Relaxed structures from a DFT study of these cases:
- W on Ga's site with added H near the interface of amorphous SiO2 on amorphous InGaZnO4 (model 2)
- W on Ga's site near the interface of amorphous SiO2 on amorphous InGaZnO4 (model 2)

They can include metastable forms and reference structures, such as a clean host or a free molecule. Learned potentials proposed many of the starting structures, and made any amorphous part.

A periodic cell (Ga19HIn20O150Si35WZn20, charge +3, net moment 1 μB), relaxed in r2SCAN:
246
Lattice="11 0 0 0 11 0 0 0 26.7144" pbc="T T T"
O 1.407 7.133 0.002
O 3.803 9.305 0.105
In 0.015 9.084 0.18
O 7.271 3.567 0.312
Zn 10.493 3.541 0.625
O 6.631 6.739 0.585
Zn 5.5 10.752 0.58
O 6.754 9.327 0.863
O 9.598 10.562 0.902
Zn 2.978 7.84 1.225
Ga 2.475 10.808 1.156
Zn 0.431 6.295 1.516
Zn 2.265 2.857 1.636
O 8.839 5.27 1.729
O 4.014 6.352 1.69
O 1.572 9.288 1.699
O 4.15 0.29 1.806
O 0.909 4.365 1.813
O 9.978 7.857 1.79
O 1.435 1.131 2.114
Zn 10.423 0.883 2.199
O 9.69 2.723 2.271
In 8.347 9.512 2.309
In 7.731 3.554 2.465
In 5.839 6.678 2.539
O 3.408 3.451 3.002
Ga 9.101 6.628 2.952
O 1.554 6.949 2.967
In 2.988 5.452 3.32
O 7.623 7.753 3.349
O 6.584 2.115 3.402
O 9.038 0.078 3.512
O 6.599 4.989 3.497
Ga 1.745 8.722 3.535
Ga 4.644 10.485 3.453
O 3.678 8.919 3.57
In 0.039 3.851 3.715
O 6.48 10.308 3.697
Zn 4.809 2.606 3.996
Zn 1.991 1.056 4.072
O 10.136 5.727 4.189
O 4.603 6.448 4.416
O 1.091 10.261 4.382
O 3.885 0.813 4.53
Ga 7.402 0.846 4.467
O 0.523 2.136 4.734
Zn 10.313 0.555 4.943
Zn 6.902 8.725 5.047
O 1.74 4.806 5.096
Ga 5.922 5.246 5.24
Ga 3.844 7.909 5.387
O 1.954 7.965 5.391
O 8.73 1.564 5.63
O 4.659 3.822 5.674
In 0.378 6.426 5.83
O 10.454 8.419 5.885
O 5.136 9.184 5.93
O 6.794 6.838 6.086
O 8.201 9.769 6.117
O 6.241 1.098 6.222
Ga 2.856 3.833 6.249
Ga 1.109 9.559 6.178
O 7.279 4.29 6.266
In 4.356 0.202 6.554
O 10.996 0.052 6.716
In 9.271 3.238 6.696
O 2.745 2.03 6.926
O 9.762 5.272 6.962
O 4.071 6.917 6.999
Zn 6.183 2.906 7.137
Ga 7.992 5.864 7.144
O 2.637 10.058 7.118
Zn 7.853 0.608 7.31
Zn 5.692 7.83 7.426
W 9.415 9.077 7.363
Ga 1.005 1.415 7.502
O 0.037 2.955 7.818
O 1.169 6.535 7.83
O 8.653 7.605 7.949
O 2.646 4.469 8.01
O 8.046 2.372 8.235
Ga 3.009 6.343 8.335
O 0.068 9.031 8.283
Zn 0.409 4.745 8.513
O 8.712 10.336 8.582
O 4.681 0.169 8.685
Zn 3.385 2.831 8.765
H 5.598 9.824 8.812
O 5.368 3.196 8.87
O 7.296 5.511 8.892
O 6.013 8.915 8.91
O 1.539 0.857 9.213
In 2.854 10.084 9.171
Ga 0.551 7.619 9.416
O 4.35 6.045 9.697
O 10.51 6.098 9.741
O 2.477 7.819 9.682
Ga 5.73 4.793 9.756
Ga 8.541 2.433 9.995
Ga 8.739 5.724 10.064
O 9.913 1.274 10.297
Zn 9.698 10.373 10.309
In 5.189 1.238 10.437
Ga 0.658 1.763 10.579
O 3.56 2.512 10.664
O 0.972 3.581 10.848
O 9.006 4.043 10.777
In 6.811 8.725 10.774
O 10.96 8.886 10.847
O 7.164 1.845 11.116
O 3.244 10.441 11.146
Ga 3.681 7.022 11.212
O 8.063 7.001 11.216
O 5.817 10.502 11.496
Ga 2.663 3.747 11.649
O 6.062 4.696 11.563
O 8.457 9.67 11.705
Zn 10.547 4.477 11.995
O 5.346 7.749 11.963
In 1.438 9.894 11.998
O 0.846 0.921 12.204
O 3.051 5.503 12.153
In 9.665 7.969 12.432
O 2.753 8.113 12.466
Zn 6.973 3.288 12.551
O 10.822 6.256 12.609
In 7.351 0.266 12.713
In 6.771 6.213 12.847
In 4.288 9.601 12.911
Zn 1.394 6.96 13.324
O 2.587 3.27 13.412
O 6.101 1.915 13.597
O 8.021 4.584 13.616
O 0.32 8.857 13.627
O 10.341 3.398 13.703
O 8.956 0.625 13.878
O 8.203 7.407 13.899
In 0.91 1.995 13.957
O 2.413 10.374 13.969
In 3.43 4.962 14.248
O 5.63 10.515 14.224
O 5.257 6.092 14.378
Si 9.149 3.997 14.66
Si 1.134 9.765 14.739
Si 5.545 1.029 14.852
O 2.136 6.403 15.112
O 0.13 10.995 15.118
Si 9.476 10.894 15.193
O 4.054 1.461 15.286
O 8.948 9.386 15.293
Si 8.148 8.008 15.411
O 8.353 2.899 15.526
O 4.015 8.115 15.568
Si 5.293 7.118 15.676
O 6.563 8.077 15.733
O 1.581 2.471 15.777
O 9.795 5.006 15.771
O 1.48 8.848 16.005
O 6.519 1.148 16.14
Si 2.544 7.641 16.112
Si 3.1 2.383 16.197
O 3.84 3.935 16.168
O 9.085 0.61 16.571
Si 7.954 1.754 16.581
O 8.806 7.195 16.614
O 5.151 6.12 16.934
Si 9.337 5.767 17.136
Si 4.644 4.674 17.442
O 3.133 1.924 17.725
O 2.674 7.305 17.661
O 5.871 3.759 17.871
O 8.158 4.975 17.894
O 7.969 2.318 18.081
O 10.487 6.062 18.227
O 0.708 0.766 18.433
Si 7.357 3.731 18.527
O 3.628 4.831 18.66
Si 1.982 1.74 18.838
Si 2.563 7.867 19.177
O 1.385 3.165 19.303
O 2.972 9.42 19.328
O 9.797 9.761 19.31
Si 10.824 0.013 19.582
Si 10.85 6.534 19.739
O 1.064 7.583 19.662
O 2.845 1.024 20.015
O 7.345 3.763 20.128
O 3.538 7.02 20.125
Si 3.809 5.441 20.158
O 9.94 1.118 20.403
O 9.705 7.401 20.512
Si 2.534 10.505 20.461
O 0.23 5.188 20.577
O 5.325 5.335 20.619
O 0.94 10.403 20.602
Si 1.311 3.984 20.693
Si 9.298 8.962 20.673
O 2.754 4.633 21.074
O 7.719 8.991 21.088
Si 6.521 4.516 21.288
Si 9.386 0.586 21.832
O 0.984 2.876 21.83
O 9.829 9.978 21.905
O 3.203 10.237 21.884
O 7.768 0.512 21.977
O 7.504 5.566 21.996
O 5.832 3.439 22.264
Si 7.281 9.98 22.318
O 5.698 9.83 22.417
Si 4.379 10.597 22.895
O 4.706 1.166 23.008
O 9.982 1.558 22.984
Si 0.417 2.288 23.195
Si 8.316 5.901 23.331
O 9.684 5.012 23.351
O 8.921 7.415 23.375
Si 5.193 2.621 23.459
O 7.897 9.72 23.834
O 1.28 1.21 24.073
O 3.857 3.313 24.131
O 0.466 3.486 24.285
O 3.929 10.04 24.349
O 0.987 6.041 24.36
Si 8.937 8.626 24.437
Si 10.806 4.932 24.482
O 6.336 2.58 24.624
O 7.404 5.564 24.601
O 3.211 7.475 24.897
O 10.344 9.174 24.97
O 5.67 8.332 25.325
Si 4.104 8.769 25.306
Si 2.136 6.393 25.437
Si 1.068 1.338 25.676
Si 3.421 3.494 25.663
O 8.255 8.019 25.834
O 2.869 4.995 25.912
O 10.184 4.969 26.007
O 10.584 1.814 26.247
Si 6.253 2.585 26.23
O 2.221 2.467 26.257
O 1.46 10.907 26.323
Zn 8.794 0.857 26.455
In 8.128 5.469 26.464
Si 6.771 8.121 26.472
O 4.695 3.004 26.598
O 6.805 1.086 26.671

A periodic cell (Ga19HIn20O150Si35WZn20, charge +4), relaxed in r2SCAN:
246
Lattice="11 0 0 0 11 0 0 0 26.7144" pbc="T T T"
O 1.32 7.033 0.053
In 0.02 9.036 0.137
O 3.6 9.181 0.168
O 7.25 3.729 0.321
Zn 10.607 3.525 0.598
O 6.655 6.806 0.698
Zn 5.799 0.004 0.833
O 6.814 9.391 0.913
O 9.636 10.568 0.855
Ga 2.553 10.642 1.12
Zn 2.817 7.707 1.244
Zn 2.319 2.725 1.637
Zn 0.139 6.311 1.645
O 9.944 7.885 1.599
O 3.952 6.284 1.715
O 4.219 0.171 1.816
O 8.984 5.274 1.79
O 1.528 9.248 1.812
O 0.982 4.324 1.869
Zn 10.505 0.815 2.119
O 1.52 1.01 2.15
O 9.741 2.659 2.216
In 8.534 9.331 2.261
In 7.79 3.459 2.356
In 5.751 6.681 2.564
O 3.462 3.382 2.976
O 1.421 6.872 3.061
O 6.624 2.092 3.337
In 2.871 5.346 3.26
Ga 8.629 6.162 3.384
O 7.601 7.723 3.41
Ga 4.646 10.345 3.469
O 9.063 10.989 3.459
O 6.936 5.112 3.57
Ga 1.703 8.643 3.611
O 3.658 8.787 3.645
In 0.069 3.722 3.682
O 6.476 10.278 3.708
Zn 4.828 2.496 3.972
Zn 2.033 0.963 4.143
O 10.017 5.427 4.344
Ga 7.437 0.795 4.422
O 4.616 6.307 4.387
O 3.941 0.718 4.489
O 1.155 10.146 4.615
O 0.497 2.012 4.679
Zn 10.309 0.491 4.865
O 1.726 4.689 5.081
Zn 6.89 8.729 5.05
Ga 5.918 5.211 5.298
Ga 3.865 7.776 5.404
O 8.758 1.607 5.536
O 1.933 7.826 5.506
O 4.703 3.716 5.621
O 10.116 8.058 5.814
In 0.36 6.242 5.928
O 5.135 9.103 5.933
O 8.265 9.901 5.966
O 6.8 6.855 6.101
O 6.278 1.084 6.19
Ga 2.878 3.678 6.197
O 7.239 4.304 6.34
Ga 1.389 9.429 6.392
In 4.386 0.224 6.534
O 2.586 1.836 6.527
In 9.19 3.272 6.674
O 10.827 10.918 6.733
O 4.125 6.725 6.966
O 9.707 5.281 7.057
W 9.618 9.302 7.073
Zn 6.146 2.875 7.194
Ga 7.987 5.922 7.187
Zn 7.836 0.594 7.32
O 2.854 9.987 7.27
Ga 0.954 1.452 7.413
Zn 5.651 7.8 7.485
O 0.014 3.004 7.647
O 1.266 6.252 7.891
O 8.695 7.741 7.917
O 0.313 8.854 7.942
O 2.858 4.17 7.974
O 8.062 2.312 8.221
Ga 3.098 6.056 8.315
O 8.707 10.164 8.515
O 4.542 0.655 8.633
H 8.135 8.095 8.617
Zn 3.315 2.421 8.809
Zn 0.385 4.619 8.752
O 7.295 5.626 8.916
O 5.512 3.186 8.972
O 5.583 8.834 9.021
O 1.661 1.164 9.083
In 3.623 9.743 9.209
Ga 0.657 7.608 9.337
O 2.555 7.749 9.644
O 4.329 5.937 9.74
O 10.507 6.188 9.717
Ga 5.771 4.79 9.803
Ga 8.585 2.452 9.982
O 9.972 1.273 10.091
Ga 8.759 5.777 10.081
Zn 9.656 10.399 10.255
In 5.333 1.437 10.448
Ga 0.686 1.825 10.491
O 10.956 8.925 10.65
O 3.638 2.58 10.749
O 0.976 3.683 10.72
O 9.112 4.073 10.673
In 6.705 8.807 10.732
O 3.265 10.443 11.078
O 7.292 1.907 11.187
Ga 3.664 7.032 11.205
O 8.033 7.078 11.166
O 5.802 10.613 11.448
Ga 2.67 3.813 11.613
O 6.139 4.727 11.596
O 8.421 9.712 11.627
In 1.431 9.926 11.822
Zn 10.557 4.511 12.019
O 5.309 7.799 11.969
O 0.828 0.965 12.096
O 3.022 5.553 12.172
In 9.649 8.023 12.348
O 2.711 8.162 12.419
Zn 7.011 3.331 12.644
O 10.803 6.311 12.567
In 7.331 0.272 12.728
In 6.763 6.284 12.852
In 4.236 9.666 12.898
Zn 1.389 6.991 13.286
O 2.506 3.326 13.369
O 0.284 8.953 13.475
O 6.066 1.949 13.582
O 8.085 4.666 13.596
O 10.353 3.41 13.675
O 8.949 0.654 13.845
O 8.193 7.5 13.845
In 0.919 1.976 13.907
O 2.377 10.464 13.858
O 5.619 10.547 14.194
In 3.396 4.967 14.262
O 5.242 6.096 14.368
Si 9.179 4.03 14.65
Si 1.11 9.814 14.615
Si 5.529 1.059 14.845
O 0.119 0.034 15.054
O 2.115 6.432 15.081
Si 9.468 10.938 15.172
O 4.038 1.47 15.294
O 8.922 9.44 15.297
Si 8.146 8.046 15.382
O 8.323 2.939 15.469
O 4.001 8.143 15.536
O 1.56 2.465 15.737
Si 5.27 7.131 15.663
O 6.561 8.063 15.723
O 9.838 4.997 15.781
O 1.455 8.88 15.864
O 6.525 1.172 16.114
Si 2.518 7.686 16.069
Si 3.064 2.381 16.2
O 3.8 3.938 16.167
O 9.103 0.681 16.54
O 8.849 7.214 16.542
Si 7.952 1.805 16.552
O 5.077 6.145 16.922
Si 9.34 5.793 17.116
Si 4.599 4.692 17.437
O 2.599 7.395 17.63
O 3.076 1.926 17.727
O 8.116 5.034 17.84
O 5.843 3.793 17.853
O 7.965 2.383 18.045
O 10.459 6.081 18.235
O 0.658 0.774 18.464
Si 7.334 3.788 18.496
O 3.587 4.832 18.657
Si 1.936 1.747 18.854
Si 2.52 7.893 19.173
O 1.339 3.174 19.313
O 9.76 9.767 19.335
O 2.921 9.443 19.366
Si 10.78 0.024 19.617
O 1.038 7.572 19.69
Si 10.81 6.537 19.756
O 2.804 1.043 20.034
O 7.331 3.83 20.097
O 3.527 7.035 20.077
Si 3.762 5.452 20.155
O 9.883 1.116 20.445
O 9.66 7.402 20.522
Si 2.491 10.528 20.499
O 0.16 5.182 20.591
O 0.896 10.431 20.647
Si 1.257 3.992 20.702
O 5.266 5.322 20.652
Si 9.249 8.96 20.688
O 2.69 4.667 21.072
O 7.668 8.992 21.099
Si 6.473 4.494 21.284
O 0.944 2.877 21.843
Si 9.344 0.568 21.872
O 9.779 9.958 21.934
O 3.157 10.28 21.928
O 7.724 0.503 22.028
O 7.42 5.514 22.078
O 5.797 3.344 22.196
Si 7.222 9.967 22.336
O 5.641 9.799 22.453
O 9.973 1.515 23.034
Si 4.332 10.564 22.962
O 4.71 1.117 23.151
Si 0.407 2.26 23.206
O 9.637 4.974 23.383
Si 8.268 5.866 23.382
O 8.876 7.381 23.395
Si 5.2 2.604 23.461
O 7.832 9.693 23.854
O 1.306 1.19 24.07
O 3.879 3.327 24.137
O 0.449 3.453 24.307
O 0.956 6.007 24.37
Si 8.892 8.611 24.431
O 3.851 9.978 24.398
Si 10.781 4.896 24.487
O 6.38 2.652 24.601
O 7.405 5.558 24.696
O 3.172 7.403 24.948
O 10.295 9.176 24.947
O 5.593 8.346 25.449
Si 4.013 8.726 25.379
Si 2.082 6.334 25.478
Si 1.124 1.281 25.673
Si 3.44 3.47 25.668
O 8.203 8.011 25.844
O 2.821 4.936 25.95
O 10.187 4.937 26.032
Si 6.311 2.7 26.198
O 10.662 1.799 26.263
O 2.284 2.391 26.271
O 1.464 10.844 26.334
Zn 8.898 0.852 26.382
In 8.213 5.619 26.532
Si 6.744 8.177 26.536
O 4.737 3.009 26.595
O 6.96 1.241 26.684

A periodic cell (Ga19HIn20O150Si35WZn20, charge +4), relaxed in r2SCAN:
246
Lattice="11 0 0 0 11 0 0 0 26.7144" pbc="T T T"
O 1.309 7.042 0.054
In 0.007 9.066 0.161
O 3.616 9.212 0.159
O 7.232 3.734 0.297
Zn 10.595 3.529 0.584
O 6.649 6.809 0.707
Zn 5.761 10.995 0.789
O 6.795 9.395 0.903
O 9.634 10.602 0.904
Ga 2.54 10.665 1.124
Zn 2.82 7.736 1.223
Zn 2.307 2.737 1.638
Zn 0.14 6.335 1.645
O 9.935 7.911 1.633
O 3.932 6.302 1.704
O 4.213 0.189 1.811
O 8.971 5.27 1.762
O 1.539 9.245 1.8
O 0.965 4.338 1.855
O 1.519 1.021 2.147
Zn 10.5 0.828 2.22
O 9.707 2.663 2.191
In 7.761 3.458 2.328
In 8.499 9.362 2.258
In 5.723 6.7 2.565
O 3.468 3.405 2.957
O 1.399 6.878 3.088
In 2.861 5.361 3.256
Ga 8.6 6.145 3.347
O 6.624 2.103 3.355
O 7.617 7.734 3.43
O 6.91 5.119 3.542
Ga 4.636 10.357 3.458
O 9.057 10.969 3.528
Ga 1.711 8.651 3.615
O 3.66 8.794 3.639
In 0.037 3.748 3.658
O 6.469 10.276 3.712
Zn 4.811 2.497 3.966
Zn 2.008 0.983 4.162
O 10.005 5.462 4.324
Ga 7.429 0.801 4.427
O 4.599 6.326 4.388
O 3.93 0.724 4.481
O 0.422 2.008 4.595
O 1.121 10.164 4.558
H 9.716 8.254 4.882
Zn 10.303 0.439 4.986
O 1.723 4.688 5.075
Zn 6.831 8.725 5.051
Ga 5.901 5.214 5.285
Ga 3.83 7.794 5.435
O 1.917 7.874 5.526
O 8.744 1.564 5.61
O 4.698 3.72 5.612
O 10.203 8.111 5.701
In 0.401 6.242 5.925
O 5.109 9.107 5.951
O 8.271 9.721 6.032
O 6.786 6.833 6.099
O 6.265 1.06 6.185
Ga 2.873 3.673 6.194
O 7.242 4.281 6.3
Ga 1.268 9.521 6.381
In 4.346 0.214 6.532
O 2.573 1.838 6.484
In 9.224 3.289 6.676
O 10.977 10.961 6.791
O 9.694 5.322 7.033
O 4.133 6.717 6.968
Zn 6.136 2.877 7.172
Ga 7.943 5.876 7.196
Zn 7.856 0.678 7.297
O 2.797 9.964 7.267
Ga 0.97 1.449 7.436
W 9.366 9.12 7.372
Zn 5.67 7.792 7.493
O 0.049 3.036 7.637
O 1.277 6.239 7.896
O 0.149 8.707 7.868
O 2.868 4.168 7.968
O 8.544 7.713 8.011
O 8.077 2.382 8.233
Ga 3.109 6.049 8.313
O 4.537 0.639 8.62
O 8.728 10.345 8.567
Zn 3.352 2.45 8.829
Zn 0.414 4.613 8.772
O 5.486 3.156 8.95
O 7.284 5.537 8.921
O 5.551 8.821 9.023
O 1.709 1.224 9.106
In 3.612 9.734 9.187
Ga 0.666 7.586 9.351
O 2.553 7.744 9.635
O 4.326 5.913 9.745
O 10.5 6.187 9.708
Ga 5.756 4.745 9.815
Ga 8.59 2.483 9.994
O 10.002 1.33 10.114
Ga 8.748 5.786 10.062
In 5.329 1.388 10.446
Zn 9.713 10.478 10.361
Ga 0.724 1.86 10.508
O 10.992 8.957 10.622
O 1.005 3.715 10.734
O 9.114 4.095 10.699
In 6.756 8.764 10.665
O 3.681 2.597 10.778
O 3.302 10.459 11.064
O 7.293 1.896 11.177
Ga 3.697 7.026 11.2
O 8.044 7.06 11.181
O 5.845 10.572 11.428
Ga 2.699 3.826 11.63
O 6.128 4.711 11.606
O 8.449 9.694 11.614
In 1.472 9.936 11.82
O 5.343 7.789 11.945
Zn 10.56 4.523 12.026
O 0.847 0.97 12.1
O 3.043 5.566 12.19
In 9.667 8.017 12.35
O 2.744 8.168 12.399
Zn 7.011 3.319 12.642
O 10.839 6.324 12.55
In 7.342 0.254 12.72
In 6.777 6.276 12.848
In 4.279 9.651 12.869
Zn 1.428 6.992 13.273
O 2.518 3.334 13.382
O 0.311 8.956 13.459
O 6.083 1.929 13.581
O 8.088 4.655 13.598
O 10.362 3.409 13.676
O 8.965 0.632 13.832
O 8.216 7.487 13.849
O 2.408 10.456 13.848
In 0.932 1.983 13.912
O 5.639 10.531 14.187
In 3.419 4.968 14.274
O 5.262 6.099 14.37
Si 1.136 9.814 14.604
Si 9.183 4.02 14.651
Si 5.545 1.041 14.844
O 0.141 0.032 15.042
O 2.134 6.437 15.076
Si 9.49 10.927 15.163
O 4.056 1.456 15.295
O 8.954 9.426 15.296
Si 8.169 8.036 15.384
O 8.331 2.923 15.465
O 4.024 8.141 15.543
O 1.578 2.454 15.744
Si 5.292 7.13 15.667
O 6.584 8.062 15.727
O 9.843 4.985 15.784
O 1.475 8.882 15.857
O 6.541 1.15 16.114
Si 2.537 7.688 16.066
Si 3.084 2.37 16.201
O 3.822 3.927 16.166
O 9.123 0.672 16.531
O 8.865 7.204 16.549
Si 7.965 1.789 16.55
O 5.102 6.135 16.921
Si 9.348 5.78 17.121
Si 4.616 4.684 17.437
O 2.611 7.391 17.626
O 3.094 1.917 17.729
O 8.121 5.02 17.839
O 5.85 3.778 17.864
O 7.976 2.369 18.043
O 10.465 6.063 18.243
O 0.668 0.771 18.457
Si 7.346 3.772 18.499
O 3.591 4.835 18.646
Si 1.947 1.742 18.85
Si 2.527 7.891 19.167
O 1.352 3.173 19.304
O 9.764 9.763 19.33
O 2.931 9.44 19.357
Si 10.786 0.019 19.607
O 1.041 7.577 19.677
Si 10.821 6.534 19.757
O 2.808 1.037 20.035
O 7.346 3.816 20.101
Si 3.774 5.45 20.144
O 3.526 7.031 20.078
O 9.891 1.113 20.434
O 9.671 7.399 20.525
Si 2.494 10.521 20.492
O 0.187 5.185 20.595
O 5.286 5.328 20.617
O 0.9 10.421 20.636
Si 1.277 3.987 20.696
Si 9.259 8.958 20.686
O 2.715 4.654 21.066
O 7.676 8.989 21.096
Si 6.483 4.504 21.273
O 0.96 2.87 21.832
Si 9.353 0.569 21.864
O 9.786 9.959 21.931
O 3.153 10.263 21.924
O 7.733 0.503 22.02
O 7.428 5.535 22.057
O 5.792 3.374 22.196
Si 7.227 9.969 22.327
O 5.644 9.811 22.434
Si 4.333 10.573 22.943
O 9.98 1.523 23.02
O 4.694 1.133 23.106
Si 0.414 2.264 23.197
Si 5.186 2.613 23.444
O 9.633 4.974 23.367
Si 8.271 5.875 23.368
O 8.893 7.385 23.403
O 7.823 9.688 23.849
O 1.307 1.195 24.066
O 3.865 3.33 24.127
O 0.458 3.467 24.288
O 0.943 6.024 24.366
Si 8.887 8.618 24.438
O 3.87 9.998 24.39
Si 10.776 4.902 24.473
O 6.362 2.638 24.589
O 7.395 5.564 24.673
O 3.152 7.428 24.946
O 10.275 9.202 24.973
O 5.585 8.332 25.441
Si 4.012 8.742 25.369
Si 2.069 6.349 25.474
Si 1.114 1.29 25.668
Si 3.425 3.48 25.658
O 8.194 8.006 25.846
O 2.815 4.951 25.936
O 10.174 4.937 26.013
O 10.65 1.813 26.24
Si 6.292 2.698 26.185
O 2.269 2.405 26.266
O 1.453 10.854 26.334
Zn 8.9 0.882 26.422
In 8.199 5.619 26.51
Si 6.733 8.172 26.532
O 4.721 3.015 26.583
O 6.945 1.245 26.687

A periodic cell (Ga19HIn20O150Si35WZn20, charge +4), relaxed in r2SCAN:
246
Lattice="11 0 0 0 11 0 0 0 26.7144" pbc="T T T"
O 6.972 1.379 0.095
In 0.069 9.109 0.077
O 3.628 9.169 0.127
Zn 8.951 1.09 0.16
O 7.17 3.886 0.298
Zn 10.541 3.483 0.504
O 6.684 6.88 0.724
Zn 5.889 0.07 0.88
O 6.877 9.439 0.904
Ga 2.644 10.618 1.083
O 9.766 10.609 1.116
Zn 2.838 7.715 1.194
O 9.93 7.744 1.289
Zn 2.312 2.796 1.533
Zn 0.198 6.285 1.514
O 3.939 6.288 1.72
O 4.31 0.089 1.833
O 9.428 2.384 1.773
O 0.842 4.292 1.802
O 1.567 9.235 1.781
O 8.943 5.208 1.882
O 1.766 1.013 2.08
Zn 10.808 0.908 2.192
In 8.624 9.143 2.15
In 7.696 3.437 2.288
In 5.728 6.701 2.571
O 3.295 3.456 2.997
O 1.347 6.872 3.067
In 2.869 5.444 3.321
O 6.482 2.177 3.368
O 7.577 7.685 3.422
Ga 8.529 6.063 3.474
Ga 4.674 10.328 3.5
O 6.837 5.088 3.591
Ga 1.706 8.665 3.598
In 0.118 3.839 3.705
O 3.673 8.773 3.652
O 6.536 10.383 3.783
Zn 4.674 2.568 3.931
O 9.525 9.945 3.853
O 0.217 1.842 4.041
Zn 2.037 0.993 4.19
O 4.559 6.343 4.418
O 3.997 0.729 4.504
O 9.916 5.362 4.459
H 9.697 9.191 4.46
Ga 7.067 0.979 4.645
O 1.262 10.188 4.583
Zn 10.225 0.404 4.961
Zn 6.909 8.769 5.046
O 1.624 4.695 5.089
Ga 5.84 5.203 5.314
O 8.678 1.566 5.376
Ga 3.793 7.824 5.456
O 1.847 7.871 5.526
O 4.612 3.739 5.598
O 9.994 8.077 5.779
O 5.111 9.128 5.922
In 0.282 6.311 5.969
O 6.751 6.794 6.12
Ga 2.806 3.67 6.184
O 8.105 9.788 6.24
O 6.2 1.107 6.328
O 2.373 1.84 6.256
O 7.175 4.236 6.335
Ga 1.24 9.542 6.397
In 4.287 0.196 6.556
In 9.123 3.236 6.621
O 10.972 0.002 6.731
O 4.084 6.769 7
O 9.627 5.254 7.127
Ga 7.88 5.837 7.248
Zn 6.135 2.871 7.309
O 2.78 9.94 7.293
Zn 7.826 0.49 7.403
Ga 0.92 1.453 7.434
W 9.35 8.924 7.35
O 10.983 3.032 7.523
Zn 5.664 7.823 7.472
O 2.849 4.15 7.946
O 1.23 6.235 7.902
O 0.153 8.77 7.955
O 8.494 7.587 8.107
O 8.053 2.265 8.198
Ga 3.062 6.046 8.321
O 4.475 0.661 8.631
O 8.782 10.219 8.609
Zn 0.24 4.643 8.69
Zn 3.335 2.505 8.902
O 5.445 3.144 9.039
O 7.226 5.477 8.968
O 5.545 8.836 9.019
O 1.693 1.303 9.081
In 3.6 9.716 9.214
Ga 0.65 7.604 9.4
O 2.538 7.74 9.65
O 10.476 6.202 9.741
O 4.263 5.882 9.766
Ga 5.708 4.744 9.884
Ga 8.571 2.45 9.977
O 10.001 1.321 10.109
Ga 8.715 5.788 10.069
Zn 9.717 10.445 10.323
In 5.268 1.363 10.507
Ga 0.707 1.879 10.524
O 9.114 4.076 10.645
In 6.767 8.769 10.657
O 0.003 8.95 10.687
O 3.639 2.596 10.84
O 0.984 3.725 10.756
O 3.299 10.481 11.077
O 7.27 1.896 11.169
Ga 3.676 7.029 11.217
O 8.027 7.056 11.2
O 5.842 10.56 11.445
O 8.449 9.695 11.63
Ga 2.659 3.848 11.669
O 6.081 4.717 11.665
O 5.333 7.791 11.933
In 1.471 9.958 11.861
Zn 10.544 4.536 12.011
O 0.853 0.99 12.113
O 3.018 5.586 12.223
In 9.663 8.025 12.371
O 2.738 8.185 12.413
O 10.826 6.328 12.572
In 7.355 0.254 12.722
Zn 7.01 3.319 12.652
In 6.766 6.293 12.87
In 4.283 9.645 12.891
Zn 1.411 7.009 13.3
O 2.509 3.359 13.422
O 0.313 8.952 13.505
O 6.082 1.922 13.573
O 8.097 4.67 13.577
O 10.36 3.421 13.672
O 8.97 0.672 13.833
In 0.927 2.003 13.933
O 8.203 7.508 13.866
O 2.407 10.463 13.869
O 5.642 10.533 14.204
In 3.416 4.996 14.302
O 5.259 6.129 14.393
Si 9.186 4.044 14.643
Si 1.136 9.828 14.635
Si 5.55 1.049 14.85
O 0.138 0.052 15.051
O 2.134 6.469 15.099
Si 9.486 10.962 15.166
O 4.063 1.474 15.298
O 8.926 9.47 15.292
Si 8.168 8.067 15.398
O 8.322 2.962 15.466
O 4.028 8.17 15.564
Si 5.293 7.155 15.694
O 1.583 2.458 15.767
O 9.851 5.019 15.764
O 6.59 8.077 15.764
O 1.484 8.916 15.901
O 6.547 1.177 16.117
Si 2.542 7.716 16.094
Si 3.094 2.385 16.212
O 3.829 3.945 16.183
O 9.129 0.715 16.532
O 8.903 7.248 16.547
Si 7.967 1.828 16.555
O 5.094 6.158 16.943
Si 9.371 5.813 17.106
Si 4.619 4.704 17.458
O 2.627 7.405 17.649
O 3.117 1.936 17.74
O 8.134 5.062 17.816
O 5.865 3.813 17.882
O 7.986 2.412 18.046
O 10.498 6.078 18.223
O 0.684 0.791 18.442
Si 7.367 3.822 18.501
O 3.599 4.848 18.67
Si 1.958 1.762 18.851
Si 2.544 7.904 19.191
O 1.361 3.192 19.304
O 9.778 9.777 19.29
O 2.946 9.454 19.377
Si 10.792 0.036 19.584
Si 10.831 6.547 19.745
O 1.059 7.583 19.697
O 2.812 1.057 20.04
O 7.394 3.896 20.101
O 3.55 7.046 20.098
Si 3.78 5.462 20.169
O 9.891 1.126 20.404
O 9.666 7.413 20.485
Si 2.492 10.543 20.498
O 0.176 5.196 20.586
Si 9.257 8.973 20.642
O 0.898 10.438 20.62
Si 1.272 4.006 20.696
O 5.284 5.321 20.66
O 7.671 9.005 21.029
O 2.703 4.679 21.08
Si 6.515 4.529 21.293
Si 9.348 0.579 21.834
O 0.953 2.895 21.833
O 9.777 9.966 21.892
O 3.132 10.301 21.94
O 7.727 0.514 21.967
O 7.417 5.572 22.108
O 5.876 3.35 22.192
Si 7.217 9.978 22.265
O 5.631 9.818 22.363
Si 4.347 10.588 22.925
O 9.982 1.521 22.991
O 4.739 1.136 23.109
Si 0.407 2.266 23.187
Si 5.245 2.611 23.44
O 9.643 4.986 23.367
Si 8.295 5.909 23.4
O 8.94 7.408 23.397
O 7.802 9.686 23.779
O 1.333 1.198 24.023
O 3.92 3.352 24.089
O 0.436 3.456 24.298
O 0.975 6.014 24.319
Si 8.896 8.67 24.397
O 3.898 10.011 24.375
Si 10.792 4.912 24.463
O 6.392 2.642 24.612
O 7.464 5.617 24.737
O 3.204 7.423 24.867
O 10.281 9.274 24.924
Si 4.039 8.74 25.33
Si 2.117 6.354 25.405
O 5.613 8.36 25.428
Si 1.175 1.263 25.628
Si 3.458 3.492 25.611
O 8.204 8.077 25.81
O 2.843 4.957 25.895
O 10.216 4.985 26.023
O 10.748 1.763 26.248
O 2.318 2.403 26.206
Si 6.307 2.781 26.202
O 1.536 10.825 26.288
Si 6.76 8.226 26.517
O 4.723 3.053 26.58
In 8.28 5.724 26.581
O 1.381 7.054 26.702
